Relaxed crystal structures

Zr3SiB4 (P-6m2), relaxed in r2SCAN:
{"group": "P-6m2", "cell": {"a": 3.175, "c": 11.373}, "sites": [["Zr", "1a", 0, 0, 0], ["Zr", "2g", 0, 0, 0.3083], ["B", "2h", "1/3", "2/3", 0.1564], ["B", "2i", "2/3", "1/3", 0.1574], ["Si", "1d", "1/3", "2/3", 0.5]]}

Zr3SiB5 (P-3m1), relaxed in r2SCAN:
{"group": "P-3m1", "cell": {"a": 3.162, "c": 24.043}, "sites": [["Zr", "2c", 0, 0, 0.0736], ["Zr", "2c", 0, 0, 0.222], ["Zr", "2c", 0, 0, 0.3674], ["B", "2d", "1/3", "2/3", 0], ["B", "2d", "1/3", "2/3", 0.1478], ["B", "2d", "1/3", "2/3", 0.8521], ["B", "2d", "1/3", "2/3", 0.2958], ["B", "2d", "1/3", "2/3", 0.7038], ["Si", "2d", "1/3", "2/3", 0.4607]]}

Zr3SiB5 (Cmcm), relaxed in r2SCAN:
{"group": "Cmcm", "cell": {"a": 3.515, "b": 37.019, "c": 3.198}, "sites": [["Zr", "4c", 0, 0.0371, 0.25], ["Zr", "4c", 0, 0.888, 0.25], ["Zr", "4c", 0, 0.1884, 0.25], ["B", "4c", 0, 0.4877, 0.25], ["B", "4c", 0, 0.438, 0.25], ["B", "4c", 0, 0.3404, 0.25], ["B", "4c", 0, 0.5865, 0.25], ["B", "4c", 0, 0.6369, 0.25], ["Si", "4c", 0, 0.7485, 0.25]]}

Zr3Co5Si (P-3m1), relaxed in r2SCAN:
{"group": "P-3m1", "cell": {"a": 4.948, "c": 11.773}, "sites": [["Zr", "2c", 0, 0, 0.3828], ["Zr", "2d", "1/3", "2/3", 0.0436], ["Zr", "2d", "1/3", "2/3", 0.2952], ["Co", "1a", 0, 0, 0], ["Co", "3f", 0.5, 0, 0.5], ["Co", "6i", 0.8337, 0.1663, 0.1685], ["Si", "2d", "1/3", "2/3", 0.661]]}

Zr3Co5Si (P-3m1), relaxed in PBEsol:
{"group": "P-3m1", "cell": {"a": 4.913, "c": 11.467}, "sites": [["Zr", "2c", 0, 0, 0.3779], ["Zr", "2d", "1/3", "2/3", 0.0371], ["Zr", "2d", "1/3", "2/3", 0.2886], ["Co", "1a", 0, 0, 0], ["Co", "3f", 0.5, 0, 0.5], ["Co", "6i", 0.8358, 0.1642, 0.1684], ["Si", "2d", "1/3", "2/3", 0.6644]]}

Zr5Ru4Si (P4/mmm), relaxed in r2SCAN:
{"group": "P4/mmm", "cell": {"a": 3.306, "c": 15.937}, "sites": [["Zr", "2g", 0, 0, 0.0977], ["Zr", "2g", 0, 0, 0.2979], ["Zr", "1b", 0, 0, 0.5], ["Ru", "2h", 0.5, 0.5, 0.1963], ["Ru", "2h", 0.5, 0.5, 0.3988], ["Si", "1c", 0.5, 0.5, 0]]}

Zr4Ru3Si (Im-3m), relaxed in r2SCAN:
{"group": "Im-3m", "cell": {"a": 6.549}, "sites": [["Zr", "8c", 0.25, 0.25, 0.25], ["Ru", "6b", 0, 0.5, 0.5], ["Si", "2a", 0, 0, 0]]}

Zr3Be5Si (P-6m2), relaxed in r2SCAN:
{"group": "P-6m2", "cell": {"a": 3.818, "c": 9.898}, "sites": [["Zr", "1a", 0, 0, 0], ["Zr", "2g", 0, 0, 0.3246], ["Be", "2h", "1/3", "2/3", 0.1512], ["Be", "2i", "2/3", "1/3", 0.1578], ["Be", "1f", "2/3", "1/3", 0.5], ["Si", "1d", "1/3", "2/3", 0.5]]}

Zr8Os13Si3 (P-3m1), relaxed in r2SCAN:
{"group": "P-3m1", "cell": {"a": 5.297, "c": 16.181}, "sites": [["Zr", "2d", "1/3", "2/3", 0.0275], ["Zr", "2d", "1/3", "2/3", 0.218], ["Zr", "2d", "1/3", "2/3", 0.5283], ["Zr", "2d", "1/3", "2/3", 0.7117], ["Os", "1a", 0, 0, 0], ["Os", "6i", 0.8286, 0.1714, 0.1292], ["Os", "6i", 0.1695, 0.8305, 0.3759], ["Si", "2c", 0, 0, 0.2519], ["Si", "1b", 0, 0, 0.5]]}

Zr4Ge4Si (Pmmn), relaxed in r2SCAN:
{"group": "Pmmn", "origin": 2, "cell": {"a": 3.819, "b": 3.799, "c": 22.792}, "sites": [["Zr", "2a", 0.25, 0.25, 0.0926], ["Zr", "2b", 0.25, 0.75, 0.2282], ["Zr", "2b", 0.25, 0.75, 0.6752], ["Zr", "2a", 0.25, 0.25, 0.5479], ["Ge", "2a", 0.25, 0.25, 0.8743], ["Ge", "2b", 0.25, 0.75, 0.7962], ["Ge", "2b", 0.25, 0.75, 0.3491], ["Ge", "2a", 0.25, 0.25, 0.4274], ["Si", "2b", 0.25, 0.75, 0.0001]]}

Zr5Ga4Si (Cmcm), relaxed in r2SCAN:
{"group": "Cmcm", "cell": {"a": 3.899, "b": 50.832, "c": 3.813}, "sites": [["Zr", "4c", 0, 0.0276, 0.25], ["Zr", "4c", 0, 0.2286, 0.25], ["Zr", "4c", 0, 0.4302, 0.25], ["Zr", "4c", 0, 0.6279, 0.25], ["Zr", "4c", 0, 0.8294, 0.25], ["Ga", "4c", 0, 0.0829, 0.25], ["Ga", "4c", 0, 0.2842, 0.25], ["Si", "4c", 0, 0.4842, 0.25], ["Ga", "4c", 0, 0.6834, 0.25], ["Ga", "4c", 0, 0.8849, 0.25]]}
